Relaxed structures: amorphous As21Ga19S60

A learned potential made each cell by melting and quenching, and DFT then relaxed it at 0 K.

A cell of the glass, with its volume free (As21Ga19S60), relaxed in r2SCAN+rVV10:
100
Lattice="13.5907 0 0 0 13.5907 0 0 0 13.5907" pbc="T T T"
S 4.067 13.38 0.231
S 8.385 2.31 0.327
S 3.166 3.201 0.262
Ga 13.457 6.456 0.345
As 7.612 9.255 0.311
S 7.742 5.55 0.4
S 6.815 11.561 0.409
As 0.382 10.287 0.612
S 12.417 8.507 0.678
As 9.515 4.195 0.915
Ga 1.278 2.175 1.018
S 1.101 13.492 1.45
S 2.183 9.331 1.459
As 9.322 0.693 1.617
S 11.408 1.814 1.897
S 6.14 8.355 1.862
S 13.001 5.595 2.445
As 7.384 6.536 2.467
S 6.536 1.248 2.878
Ga 12.314 7.814 2.932
S 12.098 11.919 2.857
As 13.269 0.127 3.079
As 1.639 5.073 3.122
S 1.098 2.906 3.188
S 9.19 4.058 3.227
S 10.077 7.914 3.249
S 5.694 5.103 3.347
S 8.879 11.394 3.483
Ga 1.754 9.499 3.699
Ga 7.038 3.177 3.842
S 5.613 11.365 3.886
As 11.069 2.634 4.003
S 3.778 8.383 4.273
S 13.438 8.736 4.549
Ga 10.607 12.358 4.561
Ga 5.933 0.008 4.667
S 2.058 11.426 4.799
As 9.729 6.587 5.037
S 10.061 1.019 5.066
As 7.487 10.945 5.194
S 1.481 5.391 5.297
S 3.846 0.515 5.413
Ga 4.01 10.518 5.368
S 7.702 7.369 5.51
Ga 6.352 5.512 5.665
Ga 3.085 6.966 5.868
S 7.293 3.485 6.036
As 4.027 2.583 6.133
S 11.729 11.476 6.33
S 7.392 12.912 6.276
As 1.507 2.527 6.61
S 11.036 7.823 6.594
S 10.758 4.142 7.09
S 4.69 5.97 7.083
S 0.992 0.465 7.374
S 1.704 8.107 7.387
S 4.819 10.448 7.452
As 12.052 5.87 7.622
As 10.387 11.881 8.047
S 8.731 1.514 8.307
S 4.827 2.049 8.325
S 1.409 3.762 8.484
Ga 2.957 9.785 8.461
As 2.68 13.112 8.481
Ga 10.021 8.231 8.658
As 2.477 6.61 9.049
S 7.834 8.457 8.953
S 1.408 11.363 8.967
Ga 9.659 4.215 9.115
S 11.586 13.504 9.148
Ga 6.926 2.39 9.363
S 11.273 10.115 9.367
Ga 3.162 2.938 9.635
S 7.491 4.536 9.614
S 10.943 6.286 9.574
As 9.811 0.887 10.16
S 3.604 8.313 10.245
S 0.598 6.717 10.275
S 8.155 11.6 10.372
S 2.445 0.948 10.605
S 10.708 2.962 10.799
S 3.912 4.668 10.974
As 7.94 7.463 10.998
S 4.684 11.562 11.069
Ga 9.869 10.462 11.244
S 6.428 1.204 11.463
As 13.14 3.679 11.487
Ga 4.342 0.16 11.599
Ga 1.741 8.135 11.625
S 9.807 8.292 11.952
S 0.904 10.174 12.047
Ga 7.622 12.835 12.12
S 6.349 8.654 12.159
As 2.181 4.483 12.353
S 12.086 5.363 12.564
S 13.277 2.003 12.933
S 9.863 13.357 13.06
S 10.594 11.435 13.225
As 4.537 11.262 13.281
S 2.157 6.615 13.453

A cell of the glass, with its volume free (As21Ga19S60), relaxed in r2SCAN+rVV10:
100
Lattice="13.5693 0 0 0 13.5693 0 0 0 13.5693" pbc="T T T"
S 11.357 8.607 0.056
S 5.831 8.195 0.491
S 9.127 6.219 0.747
S 0.457 0.105 0.811
As 2.151 12.118 1.039
Ga 1.24 6.377 1.645
S 3.413 5.379 1.68
As 4.553 9.537 1.749
Ga 8.047 11.046 1.739
Ga 6.51 3.796 1.759
Ga 7.524 7.438 1.76
S 11.798 11.219 1.794
S 8.54 2.876 1.929
S 5.808 11.527 1.936
S 4.932 2.14 2.072
As 2.482 3.319 2.227
Ga 10.976 8.99 2.284
S 0.204 4.458 2.48
S 8.89 12.993 2.506
S 11.643 1.49 2.551
As 9.217 4.907 2.648
S 1.366 8.287 2.71
As 12.89 13.278 2.698
S 8.687 9.158 2.833
S 7.034 5.609 3.232
S 11.471 7.336 3.707
S 4.978 8.936 3.873
Ga 5.694 11.061 4.26
S 2.907 3.37 4.412
Ga 0.027 7.799 4.453
As 1.227 0.822 4.552
Ga 0.831 4.395 4.692
Ga 11.204 1.727 4.834
Ga 8.657 13.239 4.827
S 4.268 12.586 5.048
S 13.143 10.01 5.135
S 7.158 1.371 5.308
As 1.682 10.728 5.26
S 7.732 11.172 5.323
S 10.164 3.574 5.478
S 13.485 2.291 5.604
S 10.749 13.277 5.647
S 0.791 6.201 5.916
As 10.497 9.032 6.084
S 8.226 8.071 6.23
S 0.912 12.845 6.185
Ga 5.588 0.117 6.488
S 6.842 4.717 6.63
Ga 8.305 2.981 6.681
S 11.495 7.328 7.071
S 5.267 9.664 7.054
S 3.882 1.62 7.215
S 2.183 9.663 7.168
As 7.445 9.808 7.548
Ga 7.8 6.339 7.831
S 4.062 6.621 7.875
S 10.663 10.294 8.011
As 2.23 0.441 8.089
As 0.43 10.381 8.443
S 6.39 12.761 8.387
As 8.599 13.394 8.354
S 12.553 3.795 8.562
S 8.554 2.053 8.758
As 4.755 8.465 8.92
S 9.54 5.449 8.98
S 3.269 12.242 8.963
As 11.288 8.398 9.106
S 2.332 3.809 9.299
S 12.178 0.411 9.357
S 6.965 7.932 9.374
S 0.018 8.476 9.52
Ga 3.935 5.42 9.762
As 5.227 1.784 9.854
S 5.848 4.005 9.874
As 11.53 2.393 10.087
S 1.741 11.46 10.063
As 0.112 4.672 10.273
S 8.767 12.622 10.441
As 2.759 2.038 10.596
Ga 10.989 12.878 10.991
As 9.182 5.82 11.166
S 12.091 10.95 11.227
S 11.461 6.163 11.371
S 13.251 2.979 11.63
S 3.53 6.675 11.552
Ga 7.014 3.469 11.838
S 9.209 3.679 11.897
S 6.196 1.313 12.015
S 2.925 2.984 12.686
S 10.868 0.562 12.935
Ga 3.951 5.071 13.001
S 0.623 6.544 13.03
S 3.464 13.006 12.966
S 8.842 11.236 13.214
S 6.195 4.939 13.345
Ga 12.765 10.564 13.331
S 1.46 10.376 13.396
As 8.837 13.46 13.519
Ga 4.445 1.384 13.56
As 12.028 6.352 13.563

A cell of the glass, with its volume free (As21Ga19S60), relaxed in r2SCAN+rVV10:
100
Lattice="13.6357 0 0 0 13.6357 0 0 0 13.6357" pbc="T T T"
S 9.041 11.263 0.165
S 2.876 13.618 0.171
S 10.742 7.631 0.38
As 12.281 3.913 0.465
S 7.518 6.562 0.533
As 12.494 8.871 0.966
S 3.953 5.046 1.124
S 11.178 1.745 1.447
As 5.465 11.247 1.614
S 1.539 10.461 1.687
Ga 0.011 12.144 1.713
Ga 6.862 1.214 1.753
S 0.328 3.83 1.921
S 5.406 8.985 1.879
S 7.356 3.461 2.014
As 8.004 11.179 2.084
S 11.559 11.279 2.253
S 4.754 1.199 2.373
Ga 4.907 3.47 2.369
Ga 13.163 1.828 2.661
S 8.28 13.38 2.946
S 0.841 0.101 2.997
S 12.89 8.003 2.981
S 10.454 4.862 3.183
Ga 1.829 10.154 3.867
Ga 11.254 6.82 4.011
As 7.811 8.224 3.99
S 6.252 6.597 4.124
S 2.695 8.019 4.138
As 7.92 3.895 4.237
As 11.431 10.652 4.391
S 4.267 4.068 4.495
S 6.894 13.057 4.455
S 12.977 2.755 4.854
S 3.395 11.523 4.867
S 9.152 2.19 4.966
Ga 10.908 3.653 5.045
S 9.567 7.689 5.239
S 13.571 10.182 5.336
S 11.259 12.69 5.349
As 5.868 2.975 5.525
S 12.959 6.372 5.639
As 6.746 9.549 6.005
Ga 5.813 6.328 6.342
As 2.457 8.066 6.299
As 8.091 12.937 6.419
S 0.902 0.007 6.593
As 3.819 10.311 6.654
S 8.528 10.722 6.682
Ga 13.002 11.985 6.683
As 13.134 1.663 6.918
S 3.624 6.403 7.049
S 10.433 4.435 7.193
S 6.316 4.265 7.268
S 6.038 13.191 7.342
S 1.179 3.129 7.369
As 11.841 6.066 7.457
S 7.036 7.901 7.47
S 2.526 11.324 8.133
S 10.795 7.911 8.151
S 12.155 11.187 8.676
As 12.744 9.04 8.757
As 3.099 0.732 9.144
S 13.24 5.867 9.148
As 0.518 3.7 9.419
Ga 6.789 13.443 9.48
S 5.305 9.887 9.732
S 7.658 1.904 9.767
S 2.509 4.677 9.861
Ga 3.074 9.934 9.892
S 2.097 7.909 9.951
As 4.029 3.037 10.059
S 1.212 0.383 10.241
As 5.694 7.746 10.253
S 8.057 11.826 10.295
S 4.609 13.258 10.482
S 7.82 8.135 10.898
S 12.27 8.969 11.069
S 10.178 5.299 11.224
S 10.263 0.464 11.489
S 6.494 4.603 11.562
Ga 0.902 8.762 11.638
As 8.743 2.028 11.694
Ga 8.179 6.088 11.86
S 2.18 10.653 11.903
Ga 11.537 6.863 12.023
S 3.711 2.791 12.204
Ga 1.521 12.876 12.209
S 13.171 2.686 12.398
Ga 7.449 12.013 12.41
S 4.743 7.755 12.494
Ga 4.555 0.723 12.552
S 13.573 5.849 12.574
Ga 11.901 0.942 13.043
S 5.415 11.204 13.01
S 6.926 0.7 13.086
S 13.033 12.542 13.095
Ga 5.523 5.614 13.308
S 0.792 7.438 13.565
As 6.604 8.636 13.553

A cell of the glass, with its volume free (As21Ga19S60), relaxed in r2SCAN+rVV10:
100
Lattice="13.5985 0 0 0 13.5985 0 0 0 13.5985" pbc="T T T"
As 12.422 3.107 0.109
S 9.662 5.248 0.288
As 10.55 1.348 0.478
Ga 8.101 3.708 0.885
S 3.863 7.809 0.982
S 4.556 1.037 1.125
S 2.533 4.555 1.184
S 12.542 7.272 1.176
S 11.363 13.017 1.337
S 1.549 12.071 1.382
As 7.376 9.818 1.647
Ga 0.017 0.153 1.692
Ga 4.177 3.221 1.814
S 6.14 4.555 1.755
S 7.535 7.487 1.784
As 9.649 6.756 1.939
S 9.298 2.101 2.205
S 12.713 3.82 2.189
As 3.578 12.477 2.16
As 13.28 8.47 2.958
S 8.796 10.865 2.957
Ga 4.245 8.25 3.195
S 5.722 10.069 3.252
Ga 10.786 3.659 3.352
S 11.165 9.196 3.634
S 6.77 0.349 3.735
S 13.539 1.012 3.825
S 9.535 5.523 3.774
Ga 5.689 4.822 4.027
S 3.973 3.148 4.118
S 0.15 6.622 4.141
S 3.379 13.022 4.264
S 2.529 9.197 4.381
S 10.232 12.88 4.521
S 4.959 6.766 4.707
Ga 7.572 10.193 4.807
Ga 5.703 1.846 4.897
Ga 1.201 13.106 4.946
Ga 11.539 0.92 5.219
S 7.202 3.633 5.278
S 8.346 8.104 5.331
Ga 8.188 13.293 5.429
S 11.103 3.064 5.488
As 1.822 7.397 5.543
As 10.566 8.232 5.614
S 0.451 11.119 5.584
S 7.138 11.575 6.487
S 1.834 1.015 6.648
S 10.421 10.277 6.831
S 0.145 8.164 6.982
Ga 12.407 11.485 6.999
S 8.562 1.311 7.065
S 4.953 1.515 7.138
S 11.889 0.064 7.436
Ga 7.459 4.436 7.443
As 3.544 13.316 7.437
As 6.003 8.134 7.47
S 9.439 5.349 7.641
S 5.706 5.906 7.87
S 2.246 4.996 8.208
Ga 0.204 0.866 8.378
As 6.901 0.926 8.411
S 3.992 8.458 8.535
As 1.11 9.322 8.664
S 13.228 2.977 8.827
S 7.603 8.677 9.013
S 6.705 3.068 9.213
Ga 3.761 6.293 9.212
As 10.564 9.803 9.184
S 12.801 10.65 9.21
Ga 8.859 6.758 9.299
S 11.008 7.713 9.494
S 3.126 0.408 9.568
As 1.583 3.493 9.763
S 1.318 13.071 9.827
S 0.768 7.627 10.155
S 5.335 11.654 10.45
S 10.21 2.432 10.585
Ga 8.27 3.61 10.948
S 7.938 5.79 11.102
S 11.29 12.973 11.23
S 3.955 6.267 11.524
As 7.127 10.634 11.482
S 0.757 4.627 11.556
As 5.925 13.508 11.604
As 9.51 0.668 11.719
S 4.207 2.825 11.791
S 2.882 9.685 11.82
As 2.031 7.646 12.027
S 6.157 8.818 12.346
As 3.708 0.832 12.609
Ga 2.776 4.446 12.577
S 7.384 2.496 12.744
As 11.855 8.537 12.922
S 13.235 10.292 13.011
Ga 11.378 11.58 13.011
S 6.914 12.255 13.192
S 9.973 9.8 13.339
As 4.399 9.715 13.515
S 0.424 1.542 13.569

A cell of the glass, with its volume free (As21Ga19S60), relaxed in r2SCAN+rVV10:
100
Lattice="13.5369 0 0 0 13.5369 0 0 0 13.5369" pbc="T T T"
S 11.726 5.164 0.116
S 6.579 2.519 0.3
S 0.392 10.899 0.254
S 1.394 4.16 0.512
Ga 9.507 9.571 0.46
S 0.239 0.737 0.958
Ga 0.095 6.082 0.954
S 7.595 8.51 0.985
S 11.493 8.54 1.016
Ga 8.082 4.05 1.102
As 11.009 12.547 1.122
S 4.966 11.537 1.172
S 2.613 8.49 1.328
As 2.256 13.468 1.434
As 7.004 0.694 1.458
S 10.131 3.019 1.497
S 9.076 11.531 1.506
As 4.3 7.109 1.914
As 9.565 0.971 1.978
Ga 0.932 2.571 2.171
Ga 3.63 10.207 2.363
As 0.065 10.41 2.445
S 2.919 1.595 2.73
S 7.52 5.271 2.942
S 3.26 5.367 2.914
As 9.364 6.573 3.025
S 0.133 6.895 3.028
Ga 7.201 9.238 3.095
S 11.978 11.846 3.076
S 1.964 11.64 3.229
S 6.191 1.472 3.383
S 4.95 8.606 3.575
S 12.873 3.024 3.677
S 6.721 11.358 3.896
S 9.817 0.518 4.121
Ga 12.837 5.202 4.223
S 8.648 8.139 4.474
S 10.558 5.428 4.795
Ga 7.819 1.218 4.883
Ga 2.619 6.061 4.961
S 0.406 0.436 5.304
S 8.019 3.302 5.821
S 4.696 5.593 5.919
S 2.517 8.197 5.962
S 12.476 8.424 6.015
As 7.164 11.035 6.046
S 0.801 5.163 6.1
As 12.146 1.382 6.189
As 0.024 11.925 6.304
S 3.76 0.883 6.593
Ga 10.921 6.906 6.571
S 7.488 13.268 6.654
S 11.42 12.706 6.835
As 4.609 7.601 6.901
As 4.542 2.899 7.033
Ga 0.564 7.299 7.084
S 5.114 10.994 7.103
As 7.072 2.84 7.709
Ga 5.348 13.164 7.671
S 9.149 7.531 7.846
S 11.585 5.253 8.077
S 13.137 2.118 8.211
S 1.172 11.971 8.223
S 6.998 4.853 8.547
S 9.147 1.568 8.83
S 3.47 3.464 8.806
S 8.755 11.49 9.034
S 4.108 7.172 9.052
Ga 10.958 12.041 9.094
S 11.894 9.989 9.181
As 9.833 5.906 9.3
S 0.931 7.706 9.251
Ga 0.488 0.232 9.377
Ga 11.303 1.943 9.635
Ga 4.944 5.068 9.572
S 5.726 0.353 9.818
As 10.031 9.256 10.168
As 5.741 8.961 10.356
Ga 7.516 12.581 10.629
S 12.025 13.44 10.572
Ga 13.23 6.578 10.741
S 1.968 1.307 10.761
S 0.124 4.347 10.779
S 7.283 7.371 10.845
As 8.48 2.319 10.945
S 10.965 7.178 11.025
S 10.533 3.329 11.21
S 3.053 11.655 11.267
As 3.665 0.171 11.549
S 4.878 4.806 11.777
S 6.779 10.748 11.788
S 8.771 0.343 12.02
S 4.289 8.559 12.015
S 10.193 10.541 12.039
As 6.409 6.281 12.648
S 8.413 5.232 12.722
S 0.698 7.435 12.688
Ga 4.64 10.714 12.666
As 13.033 3.555 12.779
As 12.651 9.275 12.769

A cell of the glass, with its volume free (As21Ga19S60), relaxed in r2SCAN+rVV10:
100
Lattice="13.5833 0 0 0 13.5833 0 0 0 13.5833" pbc="T T T"
S 9.615 1.574 0.126
S 1.55 13.298 0.06
As 2.412 11.265 0.173
S 11.459 12.281 0.239
S 5.309 1.384 0.297
S 8.462 4.775 0.31
As 1.184 4.422 0.633
Ga 6.262 11.017 0.755
As 5.215 3.447 1.02
S 13.289 8.407 1.237
S 9.663 8.315 1.261
As 11.447 7.054 1.815
S 7.579 12.364 1.944
S 6.504 6.956 2.015
Ga 6.315 0.599 2.202
S 1.42 3.12 2.423
S 11.201 3.598 2.438
S 3.212 11.373 2.456
S 4.837 10.266 2.637
S 3.314 5.878 2.721
As 0.438 9.589 2.905
S 7.67 2.424 3.002
As 4.722 7.584 3.097
Ga 8.383 7.843 3.092
Ga 13.122 3.8 3.628
S 10.926 11.051 3.736
S 4.826 0.595 3.922
Ga 9.819 2.625 3.871
S 13.426 6.096 3.893
S 0.446 13.025 3.957
S 2.066 8.652 4.15
S 7.617 9.725 4.32
S 9.294 6.319 4.432
S 10.393 0.489 4.541
As 1.913 6.367 4.557
Ga 6.295 1.975 4.772
As 12.453 9.941 4.848
Ga 12.65 0.776 5.251
S 4.964 7.29 5.286
Ga 9.471 10.547 5.393
S 5.926 4.148 5.467
S 13.169 2.882 5.661
As 0.682 11.746 5.74
S 9.662 3.669 5.94
Ga 6.482 8.768 6.097
As 3.781 3.952 6.54
Ga 9.497 7.135 6.493
S 10.933 9.104 6.467
Ga 9.496 0.477 6.652
S 7.33 1.425 6.821
S 5.041 10.493 6.78
As 7.751 3.704 6.983
As 6.298 12.41 7.015
S 12.938 12.93 7.039
S 3.809 1.797 7.084
As 0.587 8.147 7.09
S 8.762 11.866 7.156
S 0.463 5.978 7.679
S 7.812 8.011 7.71
S 10.696 5.892 8.045
S 2.671 8.364 7.996
S 10.785 1.452 8.233
S 4.384 5.023 8.396
S 13.315 9.543 8.718
As 2.268 1.428 8.838
S 0.831 3.17 8.791
Ga 2.454 6.132 8.754
Ga 4.579 10.77 9.147
S 5.889 12.66 9.15
As 9.105 5.334 9.471
S 2.462 11.507 9.521
As 11.302 13.254 9.547
As 1.617 9.495 10.018
As 11.134 8.285 10.114
S 5.057 8.795 10.057
S 10.173 10.267 10.451
S 3.325 2.094 10.69
S 9.3 0.047 10.756
S 12.823 0.72 10.805
S 10.547 3.968 10.785
Ga 1.597 3.555 10.905
S 1.935 5.934 11
S 9.184 7.116 11.042
S 7.057 2.861 11.097
S 5.915 6.039 11.496
Ga 9.19 2.22 11.613
S 13.518 10.578 11.725
As 11.456 9.655 12.191
Ga 5.095 9.278 12.262
Ga 3.791 6.233 12.361
Ga 13.22 12.78 12.448
Ga 10.068 5.542 12.491
S 0.296 3.03 12.723
As 6.683 4.346 12.665
S 4.507 11.587 12.84
S 7.201 9.535 13.027
As 9.447 12.999 13.105
S 3.437 4.115 13.324
S 11.997 6.128 13.399
S 3.552 8.132 13.483
